Relaxed surfaces of Au4V (I4/m)

Miller indices refer to the conventional cell with roughly a = 6.4 Å, c = 4.0 Å. A slab's termination, or an adsorbate's site, needn't be the most stable one. Unless it was free, the lattice is the bulk crystal's, which may come from another functional.

A (121) slab (24 Au and 6 V atoms), relaxed in r2SCAN:
30
Lattice="5.0424 0 0 -2.3931 7.1886 0 0 0 26.3686" pbc="T T F"
Au 0.856 1.409 7.224
Au 0.924 4.219 7.271
Au -1.651 5.656 7.256
Au 0.941 7.122 7.254
V 3.377 2.797 7.395
V 1.839 5.596 9.617
Au 4.242 1.263 9.654
Au 1.812 2.748 9.695
Au -0.715 4.191 9.654
Au -0.653 7.022 9.684
V 2.631 1.232 12.001
Au 0.134 2.651 12.043
Au 2.638 4.095 12.042
Au 0.22 5.562 12.012
Au -2.326 6.991 11.968
Au 1.016 1.176 14.327
Au 3.519 2.621 14.325
V 1.022 4.04 14.368
Au -1.456 5.469 14.4
Au 1.04 6.898 14.356
Au 4.369 1.08 16.715
Au 1.842 2.524 16.674
Au -0.589 4.009 16.714
Au 1.914 5.438 16.684
V -0.579 6.864 16.751
V 0.276 2.475 18.973
Au 2.73 1.052 19.098
Au 2.798 3.862 19.145
Au 0.319 5.338 19.115
Au -2.131 6.804 19.113

A (110) slab (24 Au and 6 V atoms), relaxed in r2SCAN:
30
Lattice="5.0424 0 0 1.8374 7.3214 0 0 0 27.4485" pbc="T T F"
Au 4.935 2.172 7.394
Au 3.333 5.833 7.394
Au 2.508 1.105 8.144
Au 5.948 4.766 8.144
V 3.428 3.651 9.081
V 6.868 7.312 9.081
Au 0.929 2.563 10.028
Au 4.369 6.224 10.028
Au 3.441 1.476 10.923
Au 1.838 5.136 10.923
Au 0.797 0.335 11.891
Au 4.237 3.996 11.891
Au 1.738 2.919 12.837
Au 5.177 6.58 12.837
V 4.23 1.809 13.724
V 2.628 5.47 13.724
Au 1.681 0.699 14.612
Au 5.121 4.36 14.612
Au 2.622 3.284 15.557
Au 6.062 6.944 15.557
Au 5.02 2.143 16.525
Au 3.418 5.804 16.525
Au 2.489 1.055 17.42
Au 5.929 4.716 17.42
V 3.431 3.628 18.368
V 6.871 7.289 18.368
Au 0.911 2.514 19.304
Au 4.351 6.174 19.304
Au 3.526 1.447 20.054
Au 1.923 5.107 20.054

A (231) slab (32 Au and 8 V atoms), relaxed in r2SCAN:
40
Lattice="5.0225 0 0 1.0518 10.2886 0 0 0 27.4141" pbc="T T F"
Au 1.199 7.704 7.405
Au 3.615 9.038 7.686
V 0.081 0.046 8.076
Au 2.571 1.467 8.165
Au 5.107 2.817 8.492
Au 2.672 4.26 8.803
Au 5.152 5.593 9.124
V 2.66 6.957 9.569
Au 5.141 8.336 9.967
Au 2.636 9.787 10.321
Au 4.185 0.939 10.578
Au 1.656 2.338 10.914
V 4.197 3.741 11.148
Au 1.721 5.092 11.505
Au 4.221 6.463 11.88
Au 1.798 7.884 12.249
Au 4.275 9.338 12.618
V 0.759 0.442 12.874
Au 3.33 1.85 13.144
Au 0.781 3.248 13.518
Au 3.373 4.654 13.896
Au 0.824 6.051 14.27
V 3.395 7.46 14.54
Au 0.931 8.852 14.796
Au 2.356 0.018 15.165
Au 4.955 1.438 15.534
Au 2.434 2.809 15.909
V 4.979 4.16 16.266
Au 2.498 5.563 16.5
Au 4.992 6.962 16.836
Au 2.57 8.403 17.093
Au 5.087 9.854 17.447
V 1.495 0.945 17.845
Au 4.025 2.309 18.29
Au 1.482 3.642 18.611
Au 4.07 5.085 18.921
Au 1.584 6.434 19.249
V 4.074 7.856 19.338
Au 1.591 9.153 19.729
Au 2.956 0.198 20.008

A (301) slab (24 Au and 6 V atoms), relaxed in r2SCAN:
30
Lattice="6.5163 0 0 -3.2908 6.8245 0 0 0 25.5965" pbc="T T F"
Au -0.511 2.564 7.449
Au 1.38 4.645 7.78
V 3.242 6.773 8.213
Au 2.022 1.933 8.296
Au 3.981 4.096 8.568
Au -0.692 6.111 9.054
Au 4.483 1.374 9.497
V -0.048 3.479 9.906
Au 1.904 5.579 10.353
Au 0.658 0.837 10.721
Au 2.551 2.856 11.122
Au -1.964 4.938 11.436
V 3.224 0.19 11.832
Au 5.137 2.258 12.16
Au 0.612 4.342 12.546
Au 2.558 6.369 13.05
Au 1.324 1.628 13.437
V 3.237 3.696 13.764
Au -1.382 5.772 14.16
Au 3.91 1.03 14.474
Au -0.713 3.049 14.875
Au 1.266 5.132 15.243
V -0.007 0.408 15.69
Au 1.979 2.512 16.099
Au 3.863 4.6 16.542
Au -0.81 6.615 17.025
Au 4.44 1.955 17.301
V -0.071 3.938 17.384
Au 1.791 6.067 17.816
Au 0.457 1.321 18.147
